Relaxed surfaces of GeY4S4 (C2/m)

Miller indices refer to the conventional cell with roughly a = 13.1 Å, b = 4.0 Å, c = 9.7 Å, beta = 119.5°. A slab's termination, or an adsorbate's site, needn't be the most stable one. Unless it was free, the lattice is the bulk crystal's, which may come from another functional.

A (001) slab (2 Ge, 8 S and 8 Y atoms), relaxed in r2SCAN:
18
Lattice="3.9911 0 0 -1.9955 6.7073 0 0 0 30.4623" pbc="T T F"
S 0 6.353 7.666
Y 0 1.152 8.496
S 1.996 3.025 9.312
Y 0 4.915 9.96
Ge 1.996 6.7 11.007
Y 1.996 1.799 11.94
S 0 3.684 12.58
Y 1.996 5.437 13.558
S 1.996 0.439 14.307
S 1.996 4.614 16.155
Y 0 6.323 16.904
S 0 1.368 17.882
Y 1.996 3.253 18.522
Ge 0 5.06 19.456
Y 0 0.137 20.502
S 1.996 2.027 21.151
Y 0 3.901 21.966
S 1.996 5.407 22.797

A (101) slab (4 Ge, 16 S and 16 Y atoms), relaxed in r2SCAN:
36
Lattice="3.9911 0 0 0 20.3295 0 0 0 23.9444" pbc="T T F"
S 1.996 6.008 7.6
Ge 1.996 2.055 7.67
S 1.996 14.623 7.743
Y 0 0.067 7.833
S 1.996 9.687 7.77
S 1.996 18.394 7.762
Y 0 16.324 7.886
Y 0 4.09 7.964
Y 0 7.964 7.982
Y 1.996 10.26 10.402
Y 1.996 14.252 10.424
S 0 20.323 10.543
Y 1.996 2.013 10.596
S 0 3.882 10.63
S 0 8.356 10.56
S 0 12.25 10.623
Ge 0 16.31 10.647
Y 1.996 18.321 10.706
Y 0 8.16 13.238
S 1.996 2.27 13.315
Y 0 4.139 13.349
Ge 1.996 10.172 13.297
S 1.996 14.232 13.322
S 1.996 6.159 13.401
S 1.996 18.126 13.385
Y 0 12.229 13.521
Y 0 16.221 13.543
Y 1.996 2.062 15.98
Y 1.996 18.518 15.962
Y 1.996 6.086 16.112
Y 1.996 10.158 16.059
S 0 8.088 16.182
S 0 11.859 16.202
S 0 16.794 16.174
S 0 0.145 16.344
Ge 0 4.097 16.274

A (31-2) slab (4 Ge, 16 S and 16 Y atoms), relaxed in r2SCAN:
36
Lattice="8.8866 0 0 -0.0953 8.99 0 0 0 24.1865" pbc="T T F"
S 3.437 7.439 7.406
Ge 8.75 8.951 7.701
Y 2.646 0.941 7.838
S 1.616 3.611 7.838
Y 7.898 2.665 7.918
S 7.23 5.418 7.912
Y 1.007 6.353 7.945
S 5.338 1.581 7.953
Y 6.065 7.935 7.99
S 2.652 1 10.502
Y 1.808 3.602 10.605
Y 0.011 8.975 10.619
Y 5.288 1.689 10.694
Ge 7.978 2.631 10.694
Y 6.977 5.293 10.657
S 0.818 6.269 10.656
S 6.201 8.019 10.716
S 4.444 4.266 10.839
S 1.754 3.679 13.348
S 5.38 1.676 13.53
Y 8.107 2.651 13.529
Ge 7.107 5.314 13.492
Y 0.91 6.256 13.493
S 8.788 8.915 13.47
Y 4.39 4.342 13.582
Y 6.091 7.96 13.568
S 3.546 6.945 13.684
Y 0.133 0.01 16.196
Y 5.191 1.591 16.241
S 0.86 6.364 16.234
S 7.854 2.527 16.275
S 4.582 4.334 16.349
Y 7.186 5.28 16.268
Y 3.552 7.004 16.348
Ge 6.239 7.983 16.485
S 2.761 0.506 16.781

A (201) slab (3 Ge, 12 S and 12 Y atoms), relaxed in r2SCAN:
27
Lattice="3.9911 0 0 1.9955 14.5102 0 0 0 26.1358" pbc="T T F"
S 1.996 11.154 7.715
S 1.996 7.504 8.245
Y 3.991 9.492 8.258
Y 3.991 5.674 8.946
Ge 1.996 3.619 9.039
Y 3.991 1.695 9.56
S 3.991 14.215 9.904
Y 1.996 12.204 10.201
S 3.991 10.374 10.712
S 3.991 5.978 11.598
Y 1.996 4.131 11.926
S 3.991 2.138 12.24
Y 1.996 0.191 12.743
Ge 1.996 12.712 13.068
Y 3.991 10.723 13.393
S 1.996 8.776 13.896
Y 3.991 6.783 14.21
S 1.996 4.937 14.538
S 1.996 0.541 15.424
Y 1.996 13.221 15.935
S 3.991 11.21 16.231
Y 1.996 9.22 16.576
Ge 3.991 7.295 17.097
Y 1.996 5.241 17.19
Y 1.996 1.423 17.878
S 3.991 3.41 17.891
S 1.996 14.271 18.421
